Relaxed point defects in MgB4 (Pnma)

Each is one defect in a periodic cell, named by the atoms that it adds and removes. Nearby atoms may have rearranged, and its site needn't be the most stable one. Unless it was free, the lattice is the bulk crystal's, which may come from another functional.

B in place of one Mg atom (B97Mg23, charge -1), relaxed in r2SCAN:
120
Lattice="-5.4849 -4.3797 -7.3971 5.4849 -4.3797 -7.3971 0 -8.7593 7.3971" pbc="T T T"
B -0.286 -9.85 -12.185
B 0.704 -8.494 -11.593
B -0.718 -10.696 -10.625
B -0.699 -9.014 -10.623
B -0.697 -6.311 -10.619
B 0.298 -12.049 -9.997
B 0.298 -7.668 -9.993
B -1.503 -7.662 -9.938
B 1.232 -12.054 -8.52
B -2.447 -7.677 -8.479
B 1.23 -7.663 -8.519
B 3.047 -7.666 -8.501
Mg -0.139 -14.263 -8.375
Mg -0.215 -9.847 -8.427
Mg -0.263 -5.454 -8.417
B 2.036 -10.688 -7.878
B 2.038 -9.011 -7.864
B -3.444 -6.288 -7.877
B 2.026 -6.309 -7.875
B 3.5 -6.82 -6.96
B -2.002 -12.881 -6.945
B -2.005 -11.203 -6.933
B -2.023 -8.504 -6.922
B 3.502 -8.504 -6.943
B -2.021 -6.827 -6.925
B -1.973 -4.122 -6.934
B 3.416 -4.122 -6.874
Mg 0.27 -12.037 -6.374
Mg 0.219 -7.643 -6.376
B -3.025 -9.863 -6.294
B -1.207 -9.852 -6.271
B 2.471 -9.843 -6.317
B -3.021 -5.47 -6.322
B -1.197 -5.49 -6.266
B 2.458 -5.483 -6.303
B -1.24 -14.191 -6.21
B 4.254 -5.496 -6.222
B 1.517 -14.244 -4.864
B -3.972 -5.479 -4.851
B -0.284 -14.235 -4.789
B -3.953 -9.861 -4.811
B -0.275 -9.849 -4.796
B 1.538 -9.847 -4.847
B -0.278 -5.482 -4.788
B 1.536 -5.478 -4.828
Mg -2.656 -3.295 -4.832
Mg 2.974 -12.118 -4.748
Mg -2.479 -12.013 -4.713
Mg 2.999 -7.676 -4.725
Mg -2.509 -7.635 -4.717
Mg 3.052 -3.242 -4.672
B 0.707 -15.598 -4.201
B 0.754 -12.886 -4.178
B 0.758 -11.201 -4.18
B -4.758 -8.506 -4.154
B 0.736 -8.501 -4.172
B -4.755 -6.827 -4.165
B 0.741 -6.825 -4.167
B 0.739 -4.124 -4.169
B -0.683 -13.388 -3.232
B -0.687 -10.694 -3.238
B 4.758 -10.698 -3.213
B -0.705 -9.017 -3.231
B 4.769 -9.021 -3.21
B -0.713 -6.319 -3.232
B -0.715 -4.641 -3.237
B -0.723 -1.941 -3.232
Mg 2.497 -14.3 -2.704
Mg -2.937 -14.148 -2.652
Mg -2.949 -9.905 -2.651
Mg 2.523 -9.858 -2.692
Mg -2.983 -5.448 -2.694
Mg 2.532 -5.446 -2.671
B 3.933 -12.052 -2.601
B 0.342 -12.041 -2.627
B -1.508 -7.664 -2.568
B 0.305 -7.67 -2.607
B 3.971 -7.662 -2.56
B -1.529 -3.29 -2.598
B 0.296 -3.292 -2.612
B -1.466 -12.037 -2.548
B 3.048 -12.054 -1.091
B 1.219 -12.043 -1.131
B -2.442 -7.658 -1.097
B 1.225 -7.673 -1.127
B 3.043 -7.662 -1.088
B 1.224 -3.277 -1.124
B -2.292 -12.042 -1.045
Mg -0.263 -9.889 -1.016
Mg -0.235 -5.486 -1.029
Mg -0.133 -1.124 -1.013
B -4.65 -12.053 -0.833
B 2.005 -13.398 -0.482
B -3.444 -13.344 -0.491
B -3.451 -10.752 -0.493
B 2.008 -10.691 -0.472
B -3.443 -9.044 -0.48
B 2.027 -9.021 -0.484
B 2.018 -6.316 -0.461
B 2.013 -4.637 -0.46
B 4.818 -12.083 -0.021
B -1.966 -11.213 0.464
B 3.438 -11.192 0.516
B -2.012 -8.508 0.459
B -2.006 -6.827 0.465
Mg 0.193 -12.054 1.047
Mg 0.233 -7.691 1.045
Mg 0.284 -3.295 1.039
B -3.02 -9.863 1.065
B -1.194 -9.839 1.135
B 2.452 -9.837 1.102
B -1.198 -5.48 1.131
B 1.533 -9.854 2.587
B -0.281 -9.838 2.621
B -0.281 -5.48 2.622
B 0.735 -11.205 3.233
B 0.743 -8.502 3.269
B 0.738 -6.827 3.27
B -0.725 -9.024 4.185
B 0.259 -7.673 4.839

B in place of one Mg atom (B97Mg23, charge -3), loosely relaxed in r2SCAN:
120
Lattice="-5.4849 -4.3797 -7.3971 5.4849 -4.3797 -7.3971 0 -8.7593 7.3971" pbc="T T T"
B -0.311 -9.878 -12.188
B 0.703 -8.511 -11.606
B -0.7 -6.327 -10.66
B -0.705 -10.699 -10.612
B -0.705 -9.029 -10.631
B 0.305 -12.058 -10.014
B -1.506 -7.666 -9.95
B 0.288 -7.684 -10.012
Mg -0.049 -14.038 -8.53
B 1.261 -12.074 -8.534
B -2.456 -7.658 -8.485
B 1.214 -7.71 -8.545
B 3.028 -7.712 -8.496
Mg -0.232 -9.798 -8.419
Mg -0.277 -5.376 -8.438
B 2.033 -10.717 -7.871
B 2.022 -9.048 -7.877
B 1.996 -6.364 -7.872
B -3.489 -6.264 -7.866
B 2.022 -4.692 -7.859
B -0.574 -15.792 -7.245
B -1.995 -12.91 -6.947
B -1.992 -11.231 -6.923
B -2.019 -8.501 -6.919
B 3.471 -8.533 -6.939
B 3.418 -6.879 -6.916
B -2.027 -6.821 -6.928
B 3.496 -4.16 -6.886
B -1.945 -4.119 -6.926
B -1.112 -14.311 -6.413
Mg 0.268 -12.028 -6.396
Mg 0.264 -7.574 -6.381
B -3.022 -9.868 -6.297
B -1.205 -9.858 -6.27
B 2.465 -9.878 -6.317
B 2.39 -5.572 -6.315
B -3.031 -5.466 -6.327
B -1.203 -5.497 -6.254
B 4.211 -5.544 -6.248
B -0.258 -14.274 -4.855
B 1.544 -14.263 -4.876
B -3.98 -5.485 -4.854
B -3.958 -9.867 -4.816
B -0.272 -9.858 -4.795
B 1.54 -9.86 -4.847
B -0.294 -5.497 -4.767
B 1.511 -5.501 -4.821
Mg -2.633 -3.302 -4.832
Mg -2.502 -12.093 -4.732
Mg 2.99 -12.141 -4.741
Mg -2.518 -7.655 -4.725
Mg 2.986 -7.667 -4.732
Mg 3.028 -3.383 -4.675
B 0.725 -15.615 -4.214
B 0.755 -12.903 -4.225
B 0.764 -11.218 -4.197
B -4.773 -8.507 -4.189
B 0.737 -8.51 -4.173
B -4.756 -6.836 -4.17
B 0.72 -4.125 -4.166
B 0.728 -6.835 -4.141
B -0.695 -13.411 -3.295
B 4.74 -9.012 -3.263
B -0.674 -10.718 -3.243
B 4.735 -10.689 -3.234
B -0.693 -9.036 -3.223
B -0.718 -6.326 -3.21
B -0.724 -4.645 -3.229
B -0.71 -1.933 -3.179
Mg 2.501 -14.309 -2.677
B 0.353 -12.078 -2.663
Mg -2.906 -9.956 -2.677
Mg 2.511 -9.925 -2.665
Mg 2.523 -5.496 -2.651
Mg -2.988 -5.446 -2.691
Mg -2.963 -14.187 -2.632
B -1.454 -12.069 -2.576
B 3.913 -12.035 -2.568
B -1.508 -7.68 -2.571
B 0.303 -7.679 -2.594
B 3.97 -7.661 -2.568
B -1.53 -3.296 -2.582
B 0.294 -3.298 -2.596
B -2.241 -12.079 -1.052
B 1.212 -12.088 -1.142
B 2.985 -12.078 -1.076
B -2.418 -7.665 -1.097
B 1.23 -7.682 -1.118
B 3.037 -7.668 -1.094
B 1.224 -3.281 -1.121
Mg -0.247 -9.915 -1.003
Mg -0.226 -5.435 -1.005
Mg -0.22 -0.784 -0.875
B -4.67 -11.871 -0.757
B -3.47 -13.278 -0.474
B -3.37 -10.741 -0.522
B 1.97 -10.706 -0.456
B -3.371 -9.046 -0.498
B 2.028 -9.045 -0.48
B 2.03 -6.319 -0.454
B 2.024 -4.634 -0.452
B -1.917 -11.209 0.459
B -1.978 -8.508 0.462
B -1.998 -6.838 0.463
B 3.304 -11.314 0.622
Mg 0.256 -12.059 1.032
Mg 0.258 -7.691 1.044
Mg 0.224 -3.14 0.998
B -2.983 -9.869 1.053
B 2.44 -9.846 1.088
B -1.205 -5.492 1.122
B -1.17 -9.832 1.153
B 1.533 -9.839 2.606
B -0.286 -5.489 2.601
B -0.276 -9.826 2.652
B 0.729 -11.199 3.252
B 0.735 -8.494 3.309
B 0.729 -6.825 3.283
B -0.728 -9.012 4.224
B 0.23 -7.612 4.888

B in place of one Mg atom (B97Mg23, charge -2, atomic moments summing to 0.6 μB), relaxed in r2SCAN:
120
Lattice="-5.4849 -4.3797 -7.3971 5.4849 -4.3797 -7.3971 0 -8.7593 7.3971" pbc="T T T"
B -0.306 -9.875 -12.187
B 0.701 -8.51 -11.603
B -0.703 -6.329 -10.651
B -0.707 -10.701 -10.614
B -0.705 -9.028 -10.629
B 0.307 -12.058 -10.014
B 0.289 -7.684 -10.007
B -1.508 -7.67 -9.948
Mg -0.069 -14.044 -8.517
B 1.257 -12.066 -8.533
B -2.454 -7.668 -8.481
B 1.216 -7.698 -8.539
B 3.03 -7.696 -8.498
Mg -0.224 -9.8 -8.422
Mg -0.271 -5.409 -8.437
B 2.035 -10.706 -7.877
B 2.025 -9.036 -7.875
B 2 -6.351 -7.869
B -3.488 -6.274 -7.864
B 2.017 -4.676 -7.868
B -0.546 -15.858 -7.233
B -1.977 -12.925 -6.966
B -1.986 -11.237 -6.931
B -2.02 -8.509 -6.92
B 3.472 -8.524 -6.938
B 3.433 -6.864 -6.923
B -2.03 -6.826 -6.927
B 3.495 -4.16 -6.902
B -1.963 -4.119 -6.925
B -1.136 -14.324 -6.368
Mg 0.287 -12.003 -6.388
Mg 0.249 -7.592 -6.381
B -3.018 -9.881 -6.296
B -1.204 -9.865 -6.272
B 2.464 -9.87 -6.319
B -3.032 -5.467 -6.322
B -1.204 -5.496 -6.261
B 2.408 -5.539 -6.313
B 4.218 -5.537 -6.239
B 1.536 -14.259 -4.869
B -3.977 -5.484 -4.85
B -0.267 -14.275 -4.837
B -3.956 -9.869 -4.818
B -0.274 -9.86 -4.796
B 1.538 -9.862 -4.847
B -0.289 -5.491 -4.776
B 1.517 -5.493 -4.826
Mg -2.639 -3.301 -4.827
Mg -2.493 -12.08 -4.723
Mg 2.985 -12.138 -4.741
Mg 2.99 -7.673 -4.733
Mg -2.517 -7.649 -4.724
Mg 3.045 -3.374 -4.683
B 0.72 -15.613 -4.208
B 0.745 -12.903 -4.212
B 0.757 -11.217 -4.186
B -4.768 -8.507 -4.188
B 0.735 -8.511 -4.176
B -4.754 -6.834 -4.169
B 0.732 -6.834 -4.152
B 0.727 -4.125 -4.166
B -0.702 -13.408 -3.279
B 4.746 -9.014 -3.262
B -0.682 -10.713 -3.241
B 4.737 -10.691 -3.232
B -0.697 -9.032 -3.227
B -0.716 -6.324 -3.219
B -0.72 -4.643 -3.233
B -0.707 -1.933 -3.187
Mg 2.503 -14.314 -2.683
Mg -2.915 -9.935 -2.674
Mg 2.512 -9.909 -2.679
Mg 2.524 -5.491 -2.658
Mg -2.985 -5.445 -2.691
Mg -2.96 -14.211 -2.638
B -1.466 -12.061 -2.565
B 0.337 -12.073 -2.649
B 3.916 -12.039 -2.579
B -1.506 -7.675 -2.57
B 0.305 -7.68 -2.6
B 3.972 -7.666 -2.57
B -1.528 -3.293 -2.585
B 0.297 -3.296 -2.599
B 1.203 -12.081 -1.139
B 2.993 -12.073 -1.089
B -2.422 -7.657 -1.099
B 1.229 -7.687 -1.121
B 3.043 -7.682 -1.096
B 1.222 -3.285 -1.119
B -2.263 -12.059 -1.044
Mg -0.264 -9.902 -1.006
Mg -0.23 -5.439 -1.014
Mg -0.211 -0.828 -0.892
B -4.659 -11.901 -0.766
B -3.471 -13.299 -0.468
B -3.377 -10.725 -0.515
B 1.967 -10.71 -0.469
B -3.383 -9.037 -0.493
B 2.029 -9.043 -0.481
B 2.03 -6.33 -0.457
B 2.023 -4.644 -0.456
B -1.931 -11.207 0.468
B -1.983 -8.503 0.463
B -1.999 -6.831 0.461
B 3.306 -11.296 0.577
Mg 0.229 -12.067 1.041
Mg 0.23 -3.169 1.008
B -2.991 -9.86 1.061
B 2.458 -9.852 1.095
Mg 0.247 -7.679 1.051
B -1.204 -5.486 1.124
B -1.174 -9.83 1.154
B -0.269 -9.828 2.646
B 1.542 -9.842 2.602
B -0.283 -5.488 2.603
B 0.738 -11.201 3.248
B 0.742 -8.494 3.305
B 0.734 -6.824 3.286
B -0.721 -9.012 4.218
B 0.232 -7.619 4.886

One interstitial B atom (B193Mg48, charge +3), relaxed in r2SCAN:
241
Lattice="-10.9698 0 7.3971 -10.9698 0 -7.3971 0 -13.139 7.3971" pbc="T T T"
B -11.225 -1.096 -4.814
B -9.399 -1.096 -4.817
B -10.249 -4.127 -4.153
B -10.231 -2.448 -4.161
B -6.216 -0.242 -3.256
B -11.706 -6.313 -3.229
B -11.712 -4.629 -3.217
B -11.686 -1.934 -3.245
B -11.686 -0.257 -3.245
Mg -13.955 -1.093 -2.672
Mg -8.458 -1.096 -2.665
B -10.687 -7.667 -2.606
B -12.51 -3.258 -2.569
B -10.69 -3.28 -2.6
B -7.012 -3.279 -2.576
B -15.235 -3.343 -1.187
Mg -16.834 -1.039 -1.157
B -13.425 -7.66 -1.088
B -9.759 -7.672 -1.13
B -13.444 -3.258 -1.078
B -9.762 -3.285 -1.128
B -7.95 -3.28 -1.101
Mg -11.208 -9.845 -1.026
Mg -11.196 -5.496 -1.029
Mg -11.181 -1.092 -1.038
Mg -5.704 -1.098 -1.031
B -8.956 -9.02 -0.467
B -14.442 -6.324 -0.459
B -8.961 -6.32 -0.464
B -14.452 -4.648 -0.472
B -8.96 -4.637 -0.473
B -8.962 -1.936 -0.463
B -3.465 -1.934 -0.462
B -8.964 -0.255 -0.463
B -3.466 -0.255 -0.463
B -14.531 -1.943 -0.434
B -19.892 -0.251 -0.45
B -14.529 -0.248 -0.435
B -12.986 -11.202 0.462
B -12.985 -8.502 0.469
B -7.511 -8.497 0.472
B -12.987 -6.821 0.468
B -7.507 -6.82 0.465
B -18.463 -4.135 0.467
B -12.991 -4.118 0.47
B -7.502 -4.125 0.455
B -18.461 -2.465 0.473
B -12.98 -2.446 0.474
B -7.502 -2.445 0.456
B -2.013 -2.444 0.468
B -15.7 -1.12 0.877
Mg -10.756 -12.032 1.039
Mg -16.223 -7.714 1.037
Mg -10.733 -7.674 1.031
Mg -5.249 -7.613 1.037
Mg -16.201 -3.602 1.016
Mg -10.702 -3.33 1.033
Mg -5.254 -3.279 1.018
B -17.486 -1.101 1.026
B -13.999 -9.853 1.094
B -12.185 -9.852 1.128
B -8.518 -9.856 1.098
B -6.706 -9.835 1.134
B -17.675 -5.495 1.131
B -14.008 -5.47 1.091
B -12.19 -5.463 1.129
B -8.519 -5.472 1.088
B -6.705 -5.472 1.122
B -3.031 -5.474 1.094
B -19.429 -1.089 1.115
B -13.973 -1.082 1.107
B -12.184 -1.091 1.136
B -8.514 -1.095 1.087
B -6.7 -1.096 1.108
B -3.023 -1.092 1.096
B -1.209 -1.094 1.127
B -16.745 -9.859 2.601
B -14.929 -9.858 2.571
B -11.264 -9.858 2.61
B -9.447 -9.856 2.578
B -5.775 -9.838 2.62
B -20.42 -5.476 2.577
B -16.746 -5.49 2.618
B -14.929 -5.486 2.578
B -11.262 -5.467 2.611
B -9.449 -5.472 2.567
B -5.777 -5.469 2.601
B -3.962 -5.469 2.571
B -16.698 -1.095 2.609
B -14.93 -1.095 2.592
B -11.257 -1.095 2.605
B -9.45 -1.096 2.557
B -5.772 -1.096 2.579
B -3.958 -1.095 2.565
Mg -13.487 -12.039 2.666
Mg -8.005 -12.003 2.68
Mg -18.973 -7.677 2.671
Mg -13.47 -7.678 2.673
Mg -8.002 -7.65 2.673
Mg -2.501 -7.651 2.672
Mg -13.434 -3.38 2.697
Mg -18.974 -3.331 2.676
Mg -7.99 -3.295 2.659
Mg -2.519 -3.291 2.669
B -15.729 -12.886 3.222
B -10.23 -12.883 3.235
B -15.729 -11.204 3.228
B -10.245 -11.204 3.243
B -15.727 -8.51 3.235
B -10.251 -8.505 3.233
B -4.758 -8.496 3.236
B -15.728 -6.832 3.235
B -10.249 -6.823 3.231
B -4.758 -6.818 3.236
B -10.237 -4.124 3.248
B -4.763 -4.123 3.228
B -15.722 -2.474 3.236
B -10.241 -2.444 3.235
B -4.76 -2.442 3.226
B -4.749 -11.186 3.255
B -15.72 -4.143 3.253
B -17.194 -9.013 4.148
B -6.226 -6.316 4.148
B -17.184 -1.948 4.136
B -6.233 -1.936 4.121
B -6.235 -0.251 4.111
B -17.192 -10.694 4.161
B -11.707 -10.702 4.18
B -6.212 -10.692 4.174
B -11.705 -9.017 4.167
B -6.215 -9.011 4.174
B -17.184 -6.318 4.172
B -11.7 -6.316 4.164
B -17.183 -4.636 4.172
B -11.695 -4.634 4.177
B -6.227 -4.633 4.161
B -11.701 -1.938 4.16
B -11.7 -0.254 4.161
Mg -19.445 -9.853 4.717
Mg -13.953 -9.829 4.722
Mg -8.466 -9.829 4.73
Mg -2.973 -9.821 4.738
Mg -19.436 -5.501 4.728
Mg -13.943 -5.51 4.739
Mg -8.478 -5.475 4.72
Mg -2.986 -5.5 4.722
Mg -13.916 -1.098 4.734
Mg -8.502 -1.101 4.703
B -12.507 -12.071 4.826
B -10.686 -12.051 4.794
B -5.185 -12.052 4.793
B -17.988 -12.047 4.812
B -16.184 -12.049 4.772
B -7.01 -12.049 4.824
B -17.987 -7.667 4.824
B -16.168 -7.667 4.79
B -12.501 -7.664 4.828
B -10.686 -7.665 4.791
B -7.017 -7.662 4.826
B -5.199 -7.662 4.791
B -1.531 -7.667 4.829
B -16.157 -3.278 4.792
B -12.493 -3.283 4.84
B -10.681 -3.275 4.805
B -7.02 -3.281 4.815
B -5.215 -3.28 4.775
B -15.241 -11.994 6.219
B -20.716 -12.063 6.281
B -18.885 -12.06 6.308
B -13.455 -12.064 6.31
B -9.763 -12.045 6.27
B -7.952 -12.049 6.295
B -4.269 -12.048 6.274
B -2.456 -12.042 6.307
Mg -16.725 -9.714 6.348
B -18.911 -7.669 6.305
B -15.244 -7.661 6.273
B -13.426 -7.667 6.308
B -9.759 -7.659 6.27
B -7.945 -7.661 6.306
B -4.274 -7.666 6.274
Mg -5.757 -5.614 6.344
B -15.238 -3.28 6.273
B -13.425 -3.285 6.309
B -9.747 -3.268 6.284
B -7.921 -3.273 6.309
Mg -5.72 -9.862 6.375
Mg -11.195 -9.826 6.368
Mg -16.687 -5.465 6.374
Mg -11.209 -5.485 6.373
Mg -11.208 -1.101 6.383
B -19.91 -10.704 6.926
B -14.455 -10.68 6.924
B -8.961 -10.694 6.926
B -3.472 -10.694 6.931
B -14.444 -9.005 6.936
B -8.96 -9.011 6.933
B -3.472 -9.013 6.935
B -14.442 -6.314 6.936
B -8.958 -6.311 6.932
B -14.442 -4.633 6.933
B -8.942 -4.629 6.928
B -8.922 -1.941 6.95
B -18.456 -12.867 7.872
B -12.977 -12.876 7.87
B -7.502 -12.885 7.853
B -2.011 -12.884 7.862
B -18.461 -11.192 7.864
B -12.991 -11.207 7.86
B -7.502 -11.205 7.852
B -12.989 -8.506 7.865
B -7.506 -8.509 7.861
B -12.986 -6.826 7.866
B -7.51 -6.834 7.869
B -12.988 -4.126 7.863
Mg -5.255 -12.05 8.414
Mg -10.705 -11.994 8.426
Mg -16.195 -11.724 8.418
Mg -10.735 -7.652 8.427
Mg -10.757 -3.306 8.437
B -14.011 -9.855 8.487
B -12.192 -9.864 8.524
B -8.52 -9.856 8.485
B -6.704 -9.857 8.521
B -12.185 -5.476 8.525
B -8.518 -5.473 8.495
B -11.262 -9.862 10.007
B -9.449 -9.859 9.964
B -14.928 -9.844 9.976
B -11.267 -5.472 10.009
Mg -13.434 -11.951 10.09
Mg -7.995 -12.035 10.056
B -15.729 -12.856 10.633
B -10.242 -12.886 10.63
B -10.238 -11.204 10.643
B -10.25 -8.507 10.627
B -10.252 -6.825 10.633
B -11.695 -10.696 11.573
B -11.701 -9.014 11.561
B -10.681 -12.056 12.201
B -12.494 -12.047 12.236

One Mg vacancy (B192Mg47, charge -2), relaxed in r2SCAN:
239
Lattice="-10.9698 0 7.3971 -10.9698 0 -7.3971 0 -13.139 7.3971" pbc="T T T"
B -11.282 -1.094 -4.795
B -9.469 -1.091 -4.841
B -10.253 -4.125 -4.178
B -10.254 -2.445 -4.166
B -6.225 -0.258 -3.251
B -11.698 -6.322 -3.239
B -11.7 -4.641 -3.233
B -11.702 -1.942 -3.232
B -11.683 -0.26 -3.22
Mg -8.483 -1.062 -2.692
Mg -13.942 -1.047 -2.679
B -10.676 -7.664 -2.596
B -12.5 -3.291 -2.569
B -10.687 -3.295 -2.605
B -7.021 -3.289 -2.583
B -13.438 -7.657 -1.098
B -9.748 -7.666 -1.124
B -15.241 -3.28 -1.127
B -13.428 -3.285 -1.093
B -9.755 -3.288 -1.128
B -7.942 -3.286 -1.099
Mg -11.197 -5.518 -1.02
Mg -16.698 -1.082 -1.028
Mg -11.201 -1.094 -1.024
Mg -5.721 -1.083 -1.041
Mg -11.179 -10.192 -0.9
B -8.948 -9.024 -0.473
B -14.449 -6.308 -0.469
B -8.951 -6.317 -0.46
B -14.445 -4.628 -0.462
B -8.955 -4.636 -0.464
B -3.493 -1.951 -0.471
B -14.438 -1.933 -0.466
B -8.952 -1.936 -0.47
B -14.44 -0.255 -0.454
B -8.951 -0.256 -0.463
B -3.487 -0.262 -0.472
B -19.887 -0.249 -0.486
B -13.005 -11.205 0.465
B -13.013 -8.505 0.464
B -7.493 -8.503 0.465
B -12.997 -6.827 0.466
B -7.496 -6.822 0.468
B -18.466 -4.133 0.467
B -12.983 -4.127 0.461
B -7.493 -4.124 0.46
B -18.465 -2.451 0.464
B -12.98 -2.446 0.465
B -7.49 -2.444 0.458
B -2.044 -2.448 0.463
Mg -10.76 -7.787 1
Mg -16.207 -7.681 1.021
Mg -5.258 -7.679 1.026
Mg -16.229 -3.276 1.025
Mg -10.736 -3.299 1.025
Mg -5.237 -3.274 1.022
B -12.229 -9.853 1.135
B -8.505 -9.858 1.087
B -14.034 -9.842 1.077
B -6.687 -9.845 1.124
B -17.666 -5.484 1.125
B -14.001 -5.469 1.093
B -12.188 -5.479 1.125
B -8.508 -5.47 1.094
B -6.696 -5.47 1.127
B -3.031 -5.483 1.093
B -19.476 -1.095 1.087
B -17.659 -1.109 1.124
B -13.993 -1.099 1.102
B -12.179 -1.099 1.135
B -8.502 -1.096 1.089
B -6.688 -1.096 1.122
B -3.065 -1.111 1.077
B -1.26 -1.102 1.137
Mg -13.23 -12.045 2.624
Mg -8.164 -12.046 2.573
B -16.736 -9.858 2.608
B -11.284 -9.856 2.603
B -9.47 -9.862 2.555
B -14.927 -9.848 2.565
B -5.762 -9.849 2.601
B -20.414 -5.477 2.569
B -16.739 -5.48 2.602
B -14.925 -5.477 2.573
B -11.257 -5.474 2.6
B -9.442 -5.477 2.569
B -5.768 -5.473 2.602
B -3.955 -5.477 2.574
B -16.732 -1.104 2.601
B -14.917 -1.102 2.586
B -11.246 -1.101 2.614
B -9.43 -1.098 2.57
B -5.766 -1.094 2.608
B -3.957 -1.105 2.566
Mg -18.96 -7.672 2.67
Mg -13.469 -7.694 2.675
Mg -8.02 -7.687 2.667
Mg -2.504 -7.663 2.675
Mg -18.99 -3.27 2.666
Mg -13.474 -3.295 2.676
Mg -7.989 -3.29 2.67
Mg -2.498 -3.26 2.675
B -15.691 -12.885 3.228
B -10.273 -12.877 3.212
B -15.69 -11.207 3.229
B -10.274 -11.214 3.212
B -4.756 -11.205 3.233
B -15.725 -8.505 3.234
B -10.255 -8.507 3.232
B -4.754 -8.503 3.237
B -15.724 -6.827 3.232
B -10.252 -6.828 3.22
B -4.757 -6.824 3.231
B -15.728 -4.129 3.23
B -10.239 -4.127 3.237
B -4.754 -4.126 3.232
B -15.724 -2.451 3.237
B -10.233 -2.446 3.243
B -4.755 -2.448 3.234
B -6.225 -10.697 4.145
B -17.166 -10.698 4.155
B -11.683 -10.693 4.177
B -17.181 -9.018 4.164
B -11.702 -9.011 4.167
B -6.22 -9.017 4.158
B -17.184 -6.319 4.159
B -11.7 -6.313 4.162
B -6.22 -6.315 4.154
B -17.189 -4.639 4.155
B -11.697 -4.633 4.158
B -6.214 -4.636 4.16
B -17.19 -1.938 4.157
B -11.67 -1.931 4.203
B -6.211 -1.936 4.163
B -11.678 -0.258 4.173
B -6.195 -0.257 4.156
Mg -19.44 -9.865 4.73
Mg -13.943 -9.905 4.72
Mg -8.484 -9.892 4.706
Mg -2.941 -9.835 4.738
Mg -19.436 -5.479 4.722
Mg -13.94 -5.484 4.725
Mg -8.466 -5.479 4.724
Mg -2.97 -5.47 4.725
Mg -13.912 -1.128 4.736
Mg -8.47 -1.1 4.73
B -17.948 -12.046 4.819
B -16.138 -12.047 4.779
B -12.491 -12.046 4.848
B -10.692 -12.047 4.813
B -7.039 -12.046 4.784
B -5.216 -12.047 4.778
B -17.981 -7.666 4.825
B -16.167 -7.668 4.791
B -12.501 -7.661 4.828
B -10.688 -7.659 4.793
B -7.021 -7.665 4.814
B -5.207 -7.661 4.786
B -1.522 -7.67 4.831
B -16.177 -3.295 4.785
B -12.492 -3.284 4.83
B -10.675 -3.291 4.801
B -7.011 -3.287 4.826
B -5.197 -3.287 4.79
B -20.664 -12.046 6.26
B -18.859 -12.047 6.291
B -15.238 -12.046 6.281
B -13.424 -12.047 6.321
B -9.757 -12.046 6.281
B -7.941 -12.047 6.293
B -4.28 -12.047 6.251
B -2.459 -12.048 6.307
B -18.905 -7.659 6.307
B -15.24 -7.673 6.27
B -13.427 -7.671 6.305
B -9.755 -7.667 6.269
B -7.942 -7.67 6.298
B -4.281 -7.651 6.26
B -15.253 -3.304 6.261
B -13.439 -3.299 6.299
B -9.749 -3.288 6.274
B -7.937 -3.297 6.307
Mg -16.698 -9.871 6.369
Mg -11.202 -9.859 6.373
Mg -5.72 -9.87 6.357
Mg -16.691 -5.479 6.37
Mg -5.721 -5.477 6.369
Mg -11.196 -5.435 6.376
Mg -11.179 -0.759 6.498
B -19.887 -10.705 6.913
B -14.44 -10.699 6.944
B -8.951 -10.698 6.935
B -3.487 -10.694 6.926
B -14.438 -9.021 6.932
B -8.952 -9.018 6.927
B -3.491 -9.005 6.925
B -14.444 -6.325 6.935
B -8.955 -6.319 6.935
B -14.45 -4.646 6.929
B -8.951 -4.638 6.937
B -8.949 -1.929 6.923
B -18.447 -12.891 7.848
B -18.445 -11.201 7.848
B -12.982 -12.887 7.876
B -7.482 -12.886 7.853
B -2.036 -12.89 7.863
B -12.983 -11.206 7.877
B -7.483 -11.207 7.854
B -12.98 -8.508 7.863
B -7.491 -8.51 7.856
B -12.982 -6.826 7.859
B -7.493 -6.831 7.859
B -12.997 -4.127 7.862
Mg -16.244 -12.046 8.436
Mg -10.736 -12.046 8.427
Mg -5.186 -12.045 8.428
Mg -10.736 -7.653 8.424
Mg -10.759 -3.164 8.4
B -13.993 -9.853 8.5
B -12.179 -9.854 8.532
B -8.503 -9.858 8.487
B -6.69 -9.859 8.52
B -12.187 -5.474 8.521
B -8.508 -5.484 8.492
B -14.916 -9.852 9.984
B -11.247 -9.852 10.011
B -9.431 -9.855 9.969
B -11.258 -5.478 9.997
Mg -13.484 -12.052 10.084
Mg -7.965 -12.052 10.063
B -15.727 -12.888 10.628
B -10.23 -12.887 10.622
B -10.228 -11.206 10.622
B -10.236 -8.507 10.639
B -10.238 -6.826 10.636
B -11.677 -10.698 11.569
B -11.672 -9.025 11.601
B -12.478 -12.046 12.229
B -10.647 -12.048 12.178
